Relaxed surfaces of Pr2Zn2I (P-6m2)

Miller indices refer to the conventional cell with roughly a = 4.4 Å, c = 8.3 Å. A slab's termination, or an adsorbate's site, needn't be the most stable one. Unless it was free, the lattice is the bulk crystal's, which may come from another functional.

A (0001) slab (4 I, 8 Pr and 8 Zn atoms), relaxed in r2SCAN:
20
Lattice="4.3812 0 0 0 7.5885 0 0 0 32.2706" pbc="T T F"
I 2.191 1.306 7.838
Pr 0 0.087 10.07
Pr 2.191 3.686 10.148
Zn 0 5.074 11.803
Zn 2.191 1.245 11.971
Zn 2.191 6.318 11.986
Zn 0 2.53 12.055
Pr 2.191 3.808 13.833
Pr 0 7.57 13.831
I 2.191 1.261 16.142
I 0 5.055 16.128
Pr 0 0.014 18.437
Pr 2.191 3.776 18.439
Zn 2.191 6.325 20.215
Zn 0 2.524 20.284
Zn 0 5.04 20.301
Zn 2.191 1.28 20.467
Pr 0 7.479 22.122
Pr 2.191 3.881 22.2
I 0 5.098 24.434

A (10-10) slab (6 I, 12 Pr and 12 Zn atoms), relaxed in r2SCAN with the first 14 atoms held:
30
Lattice="4.3812 0 0 0 16.7106 0 0 0 26.9428" pbc="T T F"
Zn 2.191 0 11.574
I 2.191 4.178 11.574
Zn 2.191 8.355 11.574
I 2.191 12.533 11.574
Pr 0 1.852 12.839
Pr 0 6.503 12.839
Pr 0 10.207 12.839
Pr 0 14.859 12.839
Zn 2.191 0 14.104
Zn 2.191 8.355 14.104
Zn 0 0 15.369
I 0 4.178 15.369
Zn 0 8.355 15.369
I 0 12.533 15.369
I 0 4.178 7.855
I 0 12.533 7.855
Pr 2.191 1.926 9.252
Pr 2.191 6.429 9.252
Pr 2.191 10.281 9.252
Pr 2.191 14.784 9.252
Zn 0 0 10.193
Zn 0 8.355 10.193
Pr 2.191 1.871 16.497
Pr 2.191 6.484 16.497
Pr 2.191 10.226 16.497
Pr 2.191 14.84 16.497
Zn 0 0 17.908
Zn 0 8.355 17.908
Zn 2.191 0 18.93
Zn 2.191 8.355 18.93

A (10-12) slab (8 I, 16 Pr and 16 Zn atoms), relaxed in r2SCAN with the first 20 atoms held:
40
Lattice="4.3812 0 0 0 22.574 0 0 0 24.9224" pbc="T T F"
Zn 0 2.784 10.589
Zn 0 14.071 10.589
Pr 2.191 5.005 10.898
Pr 2.191 16.292 10.898
Pr 0 10.999 11.216
Pr 0 22.286 11.216
Zn 2.191 1.933 11.525
I 0 7.577 11.525
Zn 2.191 13.22 11.525
I 0 18.864 11.525
Zn 2.191 0.233 13.397
Zn 2.191 11.52 13.397
Pr 0 2.454 13.706
Pr 0 13.741 13.706
Pr 2.191 8.448 14.025
Pr 2.191 19.735 14.025
I 2.191 5.026 14.334
Zn 0 10.669 14.334
I 2.191 16.313 14.334
Zn 0 21.956 14.334
Zn 2.191 5.407 7.948
Zn 2.191 16.693 7.948
Pr 0 7.412 8.278
Pr 0 18.698 8.278
Pr 2.191 2.231 8.519
Pr 2.191 13.518 8.519
Zn 0 4.418 8.627
I 2.191 10.077 8.577
Zn 0 15.705 8.627
I 2.191 21.364 8.577
Zn 0 8.933 16.197
Zn 0 20.22 16.197
Pr 2.191 11.225 16.443
Pr 2.191 22.512 16.443
Pr 0 5.975 16.747
Pr 0 17.262 16.747
Zn 2.191 8.006 17.071
Zn 2.191 19.293 17.071
I 0 2.532 17.159
I 0 13.819 17.159

A (11-22) slab (12 I, 24 Pr and 24 Zn atoms), relaxed in r2SCAN:
60
Lattice="7.5885 0 0 0 18.8686 0 0 0 26.9803" pbc="T T F"
Pr 0.118 7.632 8.052
Pr 0.118 17.067 8.052
I 1.234 4.562 8.572
I 1.234 13.996 8.572
Zn 5.074 9.196 8.667
Zn 2.598 9.292 8.676
Zn 5.074 18.631 8.667
Zn 2.598 18.726 8.676
Pr 0.057 1.494 9.609
Pr 0.057 10.928 9.609
Pr 3.7 6.598 9.845
Pr 3.7 16.033 9.845
I 5.063 3.604 10.561
Zn 6.306 8.328 10.636
I 5.063 13.039 10.561
Zn 6.306 17.762 10.636
Zn 1.249 8.354 10.676
Zn 1.249 17.789 10.676
Pr 3.754 0.6 11.492
Pr 3.754 10.034 11.492
Pr 7.567 5.643 11.591
Pr 7.567 15.077 11.591
I 1.253 2.661 12.532
I 1.253 12.095 12.532
Zn 2.523 7.389 12.568
Zn 5.045 7.386 12.559
Zn 2.523 16.824 12.568
Zn 5.045 16.82 12.559
Pr 7.577 9.102 13.409
Pr 7.577 18.536 13.409
Pr 3.783 4.681 13.572
Pr 3.783 14.115 13.572
I 5.047 1.687 14.449
Zn 1.25 6.396 14.421
Zn 6.318 6.393 14.412
I 5.047 11.121 14.449
Zn 1.25 15.831 14.421
Zn 6.318 15.827 14.412
Pr 3.773 8.139 15.389
Pr 3.773 17.574 15.389
Pr 7.548 3.748 15.488
Pr 7.548 13.182 15.488
Zn 5.043 5.428 16.305
Zn 2.512 5.454 16.344
Zn 2.512 14.888 16.344
Zn 5.043 14.862 16.305
I 1.268 0.743 16.419
I 1.268 10.178 16.419
Pr 7.494 7.184 17.136
Pr 7.494 16.618 17.136
Pr 3.851 2.854 17.372
Pr 3.851 12.288 17.372
Zn 6.392 4.49 18.305
Zn 1.28 4.586 18.314
Zn 6.392 13.924 18.305
Zn 1.28 14.02 18.314
I 5.029 9.22 18.408
I 5.029 18.654 18.408
Pr 3.912 6.15 18.928
Pr 3.912 15.584 18.928

A (11-20) slab (10 I, 20 Pr and 20 Zn atoms), relaxed in r2SCAN:
50
Lattice="7.5885 0 0 0 16.7106 0 0 0 24.3225" pbc="T T F"
Zn 5.027 0 7.832
I 5.165 4.178 7.837
Zn 5.027 8.355 7.832
I 5.165 12.533 7.837
Zn 2.54 0 7.865
Zn 2.54 8.355 7.865
Pr 7.527 1.792 7.966
Pr 7.527 6.564 7.966
Pr 7.527 10.147 7.966
Pr 7.527 14.919 7.966
Zn 1.271 0 10.033
Zn 6.314 0 10.047
Pr 3.806 1.934 9.975
I 1.25 4.178 9.967
Pr 3.806 6.421 9.975
Zn 1.271 8.355 10.033
Zn 6.314 8.355 10.047
Pr 3.806 10.29 9.975
I 1.25 12.533 9.967
Pr 3.806 14.776 9.975
Zn 2.557 0 12.161
Zn 5.045 0 12.161
Pr 0.018 1.924 12.161
I 5.077 4.178 12.161
Pr 0.018 6.431 12.161
Zn 2.557 8.355 12.161
Zn 5.045 8.355 12.161
Pr 0.018 10.279 12.161
I 5.077 12.533 12.161
Pr 0.018 14.787 12.161
Zn 1.271 0 14.289
Zn 6.314 0 14.275
Pr 3.806 1.934 14.348
Pr 3.806 6.421 14.348
Zn 1.271 8.355 14.289
Zn 6.314 8.355 14.275
Pr 3.806 10.29 14.348
Pr 3.806 14.776 14.348
I 1.25 4.178 14.356
I 1.25 12.533 14.356
Pr 7.527 1.792 16.356
Pr 7.527 6.564 16.356
Pr 7.527 10.147 16.356
Pr 7.527 14.919 16.356
Zn 2.54 0 16.458
Zn 5.027 0 16.49
I 5.165 4.178 16.486
Zn 2.54 8.355 16.458
Zn 5.027 8.355 16.49
I 5.165 12.533 16.486

A (0001) slab (2 I, 4 Pr and 4 Zn atoms, net moment 0.9 μB), relaxed in r2SCAN with the first 4 atoms held:
10
Lattice="4.3812 0 0 -2.1906 3.7943 0 0 0 29.9448" pbc="T T F"
Zn 2.191 1.265 11.958
Zn 0 2.53 11.958
Pr 0 0 13.809
I 2.191 1.265 16.135
I 2.191 1.265 7.877
Pr 0 0 9.966
Pr 0 0 18.461
Zn 0 2.53 20.26
Zn 2.191 1.265 20.397
Pr 0 0 22.12

A (10-11) slab (6 I, 12 Pr and 12 Zn atoms, net moment 0.1 μB), relaxed in r2SCAN with the first 12 atoms held:
30
Lattice="4.3812 0 0 0 18.3529 0 0 0 25.9242" pbc="T T F"
Zn 0 6.562 11.235
Zn 2.191 15.738 11.235
Pr 2.191 4.353 11.621
Pr 0 13.529 11.621
I 2.191 1.189 12.962
I 0 10.366 12.962
Pr 2.191 7.725 13.152
Pr 0 16.901 13.152
Zn 0 5.516 13.538
Zn 2.191 14.692 13.538
Zn 2.191 4.993 14.689
Zn 0 14.169 14.689
Zn 0 17.137 7.64
Pr 2.191 15.097 8.263
Pr 0 5.752 8.485
I 2.191 11.866 9.384
I 0 2.656 9.451
Pr 2.191 0.056 9.71
Pr 0 9.279 9.919
Zn 2.191 7.161 9.974
Zn 0 16.277 10.11
Pr 0 2.755 15.03
Pr 2.191 12.018 15.081
I 2.191 8.913 16.397
I 0 17.986 16.387
Pr 0 6.427 16.451
Pr 2.191 15.458 16.511
Zn 2.191 4.108 16.998
Zn 0 13.27 17.085
Zn 0 3.756 17.974

A (10-13) slab (10 I, 20 Pr and 20 Zn atoms), relaxed in r2SCAN with the first 16 atoms held:
50
Lattice="4.3812 0 0 0 28.2402 0 0 0 25.6633" pbc="T T F"
Zn 0 2.905 11.148
Pr 0 6.04 11.144
Zn 2.191 17.025 11.148
Pr 2.191 20.16 11.144
I 2.191 8.436 12.27
I 0 22.556 12.27
Zn 0 0.866 12.645
Pr 2.191 11.851 12.648
Zn 2.191 14.986 12.645
Pr 0 25.971 12.648
Pr 2.191 2.981 13.389
Zn 0 13.966 13.393
Pr 0 17.101 13.389
Zn 2.191 28.086 13.393
I 0 5.377 14.516
I 2.191 19.497 14.516
I 0 0.532 7.746
I 2.191 14.652 7.746
Pr 0 3.765 8.233
Pr 2.191 17.885 8.233
Zn 0 6.996 8.329
Zn 2.191 21.116 8.329
Zn 2.191 5.905 8.81
Zn 0 20.025 8.81
Pr 2.191 8.908 9.042
Pr 0 23.028 9.042
I 0 11.39 9.982
I 2.191 25.51 9.982
Pr 2.191 0.699 10.296
Pr 0 14.819 10.296
Zn 2.191 3.87 10.358
Zn 0 17.99 10.358
Pr 0 8.816 14.849
Pr 2.191 22.936 14.849
Zn 0 11.943 14.884
Zn 2.191 26.063 14.884
Pr 0 0.073 15.613
Pr 2.191 14.193 15.613
Zn 2.191 11.045 15.745
Zn 0 25.165 15.745
I 2.191 2.404 16.823
I 0 16.525 16.823
Pr 2.191 5.809 17.047
Zn 2.191 8.772 17.043
Pr 0 19.929 17.047
Zn 0 22.892 17.043
Zn 0 7.661 17.762
Pr 0 10.791 17.782
Zn 2.191 21.781 17.762
Pr 2.191 24.911 17.782

A (11-21) slab (10 I, 20 Pr and 20 Zn atoms), relaxed in r2SCAN:
50
Lattice="7.5885 0 0 0 17.2754 0 0 0 27.0943" pbc="T T F"
Pr 0.073 15.398 8.085
Zn 5.004 17.013 8.336
Zn 2.533 17.188 8.314
Pr 7.559 1.611 8.929
I 1.243 12.534 9.242
I 5.194 3.991 9.353
Pr 3.694 14.766 10.044
Pr 0.001 6.279 10.104
Zn 2.582 8.032 10.425
Zn 5.082 8.09 10.426
Zn 6.292 16.634 10.454
Zn 1.255 16.673 10.49
Pr 3.763 1.28 10.874
Pr 0.055 9.827 10.945
I 1.258 3.475 11.425
I 5.062 12.05 11.42
Pr 3.795 5.654 11.998
Pr 7.57 14.221 11.996
Zn 1.257 7.532 12.548
Zn 6.324 7.539 12.543
Zn 2.535 16.169 12.526
Zn 5.047 16.156 12.512
Pr 7.577 0.743 12.997
Pr 3.786 9.377 13.025
I 5.052 2.929 13.548
I 1.255 11.567 13.547
Pr 7.576 5.117 14.099
Pr 3.786 13.758 14.068
Zn 1.257 15.601 14.546
Zn 2.534 6.967 14.568
Zn 5.047 6.98 14.583
Zn 6.324 15.597 14.551
Pr 3.794 0.204 15.097
Pr 7.571 8.914 15.099
I 1.257 2.385 15.67
I 5.061 11.085 15.674
Pr 0.054 13.308 16.149
Pr 3.763 4.581 16.219
Zn 1.255 6.462 16.605
Zn 6.292 6.501 16.641
Zn 5.082 15.045 16.669
Zn 2.582 15.102 16.669
Pr 0.002 16.856 16.991
Pr 3.693 8.369 17.051
I 5.194 1.87 17.741
I 1.242 10.602 17.852
Pr 7.559 4.249 18.165
Zn 2.533 5.947 18.781
Zn 5.004 6.123 18.76
Pr 0.072 7.74 19.009

A (20-23) slab (8 I, 16 Pr and 16 Zn atoms, net moment 0.1 μB), relaxed in r2SCAN with the first 15 atoms held:
40
Lattice="4.3812 0 0 2.1906 20.219 0 0 0 27.3195" pbc="T T F"
Zn 4.381 15.235 11.439
Pr 2.191 17.477 11.436
I 4.381 20.112 11.7
Pr 4.381 12.28 12.487
Zn 2.191 14.523 12.484
Zn 4.381 4.057 13.006
Pr 2.191 6.3 13.004
I 4.381 8.934 13.268
Pr 4.381 1.103 14.054
Zn 2.191 3.345 14.052
Zn 2.191 13.099 14.574
Pr 4.381 15.341 14.572
I 2.191 17.976 14.836
Pr 2.191 10.144 15.622
Zn 4.381 12.387 15.62
Zn 2.191 7.437 7.646
Pr 4.381 5.321 7.911
I 4.381 1.928 8.418
Zn 2.191 17.45 8.461
Pr 4.381 19.483 8.506
Zn 4.381 16.573 9.27
Pr 2.191 14.395 9.457
Zn 2.191 6.185 9.929
Pr 4.381 8.376 9.889
I 2.191 11.028 10.032
Pr 2.191 3.18 10.852
Zn 4.381 5.433 10.941
Zn 2.191 1.947 16.111
Pr 4.381 4.218 16.198
I 2.191 6.843 16.386
Zn 4.381 1.264 17.144
Pr 4.381 19.227 17.197
Pr 2.191 13.252 17.637
Zn 4.381 10.952 17.706
I 4.381 15.844 17.963
Pr 4.381 8.11 18.655
Zn 2.191 10.162 18.696
Pr 2.191 2.231 19.153
Zn 2.191 20.173 19.326
I 4.381 4.809 19.565

A (20-23) slab (8 I, 16 Pr and 16 Zn atoms), relaxed in r2SCAN with the first 15 atoms held:
40
Lattice="4.3812 0 0 2.1906 20.219 0 0 0 27.5863" pbc="T T F"
Pr 2.191 14.416 11.967
Zn 4.381 16.659 11.964
Zn 2.191 6.193 12.487
Pr 4.381 8.436 12.484
I 2.191 11.07 12.748
Pr 2.191 3.239 13.535
Zn 4.381 5.481 13.532
Zn 4.381 15.235 14.054
Pr 2.191 17.477 14.052
I 4.381 20.112 14.316
Pr 4.381 12.28 15.102
Zn 2.191 14.523 15.1
Zn 4.381 4.057 15.622
Pr 2.191 6.3 15.62
I 4.381 8.934 15.884
Pr 4.381 1.451 8.047
Zn 4.381 19.617 7.997
I 2.191 4.038 8.084
Zn 2.191 18.743 8.793
Pr 4.381 16.558 8.95
Zn 4.381 8.495 9.537
I 4.381 13.172 9.468
Pr 2.191 10.527 9.558
Pr 4.381 5.357 10.379
Zn 2.191 7.621 10.377
Zn 2.191 17.351 10.919
Pr 4.381 19.644 10.978
I 4.381 2.014 11.24
Pr 4.381 1.077 16.632
Zn 2.191 3.403 16.671
Pr 4.381 15.238 17.136
Zn 2.191 13.013 17.181
I 2.191 17.942 17.557
Pr 2.191 10.192 18.153
Zn 4.381 12.214 18.194
Zn 2.191 2.007 18.726
Pr 4.381 4.291 18.655
I 2.191 6.897 19.043
Zn 4.381 1.263 19.726
Pr 4.381 19.478 19.657

A (20-21) slab (6 I, 12 Pr and 12 Zn atoms, net moment 0.5 μB), relaxed in r2SCAN with the first 13 atoms held:
30
Lattice="4.3812 0 0 2.1906 17.1359 0 0 0 27.5852" pbc="T T F"
I 4.381 11.662 11.48
Pr 2.191 9.114 12.198
Zn 4.381 15.736 12.405
Zn 4.381 7.028 13.022
Pr 2.191 13.65 13.228
I 2.191 2.674 13.33
Pr 4.381 0.126 14.048
Zn 2.191 6.748 14.255
Zn 4.381 15.176 14.872
Pr 4.381 4.662 15.078
I 2.191 10.822 15.18
Pr 4.381 8.274 15.899
Zn 2.191 14.896 16.105
I 2.191 12.509 7.822
Pr 4.381 10.022 8.712
Zn 2.191 8.101 9.443
I 4.381 3.409 9.698
Pr 4.381 14.361 9.704
Zn 4.381 7.593 10.545
Pr 2.191 0.979 10.574
Zn 2.191 16.005 11.05
Pr 2.191 5.459 11.391
Zn 2.191 6.213 16.709
Pr 4.381 12.82 16.787
I 4.381 1.891 17.085
Pr 4.381 16.477 17.61
Zn 4.381 5.884 17.969
Pr 2.191 4.025 18.593
Zn 2.191 14.347 18.583
Zn 4.381 14.123 19.572
